Relaxed surfaces of Au2Ni26BGe30GaPt4 (Pm)

Miller indices refer to the conventional cell with roughly a = 10.8 Å, b = 7.0 Å, c = 11.8 Å, beta = 89.7°. A slab's termination, or an adsorbate's site, needn't be the most stable one. Unless it was free, the lattice is the bulk crystal's, which may come from another functional.

A (011) slab with NH3 added as an adsorbate (Au4B2Ga2Ge60H3NNi52Pt8), relaxed in r2SCAN with the first 64 atoms held:
132
Lattice="10.7541 0 0 0.0629 13.7389 0 0 0 25.4396" pbc="T T F"
Ge 8.994 8.719 5.903
Ge 4.333 5.377 6.025
Ge 3.655 8.824 5.996
Ge 4.317 12.284 6.025
Ge 3.574 2.016 6.061
Ge 8.967 2.022 6.061
Ge 9.742 5.38 6.08
Ga 9.747 12.42 6.199
Ni 7.943 0.058 6.939
Ni 5.255 3.386 6.946
Ni 8.039 6.76 6.935
Ni 2.675 0.007 6.963
Ni 10.651 3.382 6.989
Ni 2.694 6.771 6.963
Ni 5.255 10.252 6.956
Ni 5.193 7.4 7.139
Ni 10.64 7.408 7.132
Pt 10.681 10.226 7.059
Pt 7.992 10.855 7.053
Ni 5.192 0.674 7.17
Ni 10.642 0.692 7.15
Ni 2.718 4.044 7.203
Ni 8.089 4.05 7.195
Ni 2.749 10.89 7.167
Ge 6.327 5.415 7.831
Ge 6.912 8.748 7.775
Ge 1.758 8.788 7.792
Ge 1.08 12.38 7.791
Ge 6.243 12.394 7.793
Ge 1.615 2.051 7.879
Ge 6.942 2.057 7.862
Ge 0.979 5.43 7.869
B 9.301 10.292 8.691
Ge 9.034 0.588 8.897
Ge 9.08 7.124 8.932
Ge 3.675 0.401 9.012
Ge 4.284 3.824 8.989
Ge 9.642 3.824 9.008
Ge 3.707 7.214 9.003
Ge 4.273 10.697 9.006
Pt 10.707 8.852 9.6
Au 8.18 12.05 9.732
Ni 5.321 1.824 9.777
Ni 10.738 1.889 9.788
Ni 2.625 5.241 9.768
Ni 7.965 5.216 9.753
Ni 5.309 8.677 9.768
Ni 2.683 12.153 9.793
Ni 8.018 2.405 10.115
Ni 2.686 2.467 10.095
Ni 5.284 5.771 10.08
Ni 10.686 5.808 10.102
Ni 2.708 9.219 10.118
Pt 7.997 9.256 10.095
Ni 5.332 12.724 10.129
Au 0.069 12.814 10.182
Ge 0.992 3.828 10.944
Ge 6.329 3.786 10.934
Ge 1.613 7.21 10.928
Ge 6.918 7.153 10.894
Ge 6.916 0.452 10.993
Ge 1.094 10.651 11.017
Ge 6.213 10.681 11.011
Ge 1.727 0.586 11.072
Ge 4.286 2.109 11.928
Ge 9.669 2.113 11.939
Ge 3.7 5.539 11.906
Ge 9.075 5.462 11.894
Ge 4.263 8.97 11.947
Ge 3.705 12.471 11.939
Ga 9.757 9.099 11.996
Ge 9.091 12.434 12.152
Ni 7.991 3.526 12.75
Ni 5.307 0.136 12.779
Ni 2.649 3.531 12.758
Ni 5.311 6.983 12.785
Ni 2.692 10.48 12.801
Ni 10.707 0.173 12.88
Ni 7.983 10.469 12.863
Ni 5.246 4.062 13.046
Ni 8.045 0.686 13.089
Ni 10.679 4.073 13.069
Pt 10.699 6.98 13.116
Ni 2.711 7.528 13.084
Pt 8.003 7.545 13.089
Ni 5.25 11.023 13.119
Ni 10.751 11.036 13.149
Ni 2.707 0.69 13.176
Ge 1.031 2.133 13.893
Ge 6.387 2.109 13.866
Ge 1.738 5.429 13.854
Ge 6.868 5.451 13.863
Ge 1.131 9.076 13.898
Ge 6.282 9.063 13.896
Ge 1.638 12.459 13.909
Ge 6.935 12.45 13.884
Ge 8.999 3.759 14.949
B 9.454 7.031 14.919
Ge 4.343 0.528 15.014
Ge 3.687 3.905 15.013
Ge 4.346 7.372 15.02
Ge 9.111 10.983 15.023
Ge 9.67 0.529 15.079
Ge 3.686 10.795 15.082
Ni 7.88 1.843 15.732
Ni 2.588 1.914 15.699
Ni 5.379 5.308 15.747
Pt 10.731 5.383 15.684
Ni 5.418 12.22 15.699
Ni 2.648 8.773 15.761
Ni 0.143 12.31 15.771
Ni 5.359 2.535 15.891
Ni 0.041 2.583 15.933
Ni 2.702 5.954 15.909
Au 8.243 8.703 15.862
Ni 2.705 12.949 15.874
Ni 7.974 12.918 15.902
Pt 7.981 5.962 16.007
Ni 5.429 9.442 15.995
Au 0.126 9.652 16.289
Ge 1.003 7.35 16.698
Ge 0.97 0.565 16.802
Ge 6.231 0.514 16.88
Ge 7.016 3.832 16.886
Ge 1.761 3.94 16.895
Ge 7.037 10.948 16.88
Ge 6.127 7.36 17
Ge 1.972 11.124 17.127
N 0.686 7.138 18.795
H 10.438 7.137 18.959
H 1.069 6.248 19.103
H 1.108 7.893 19.327
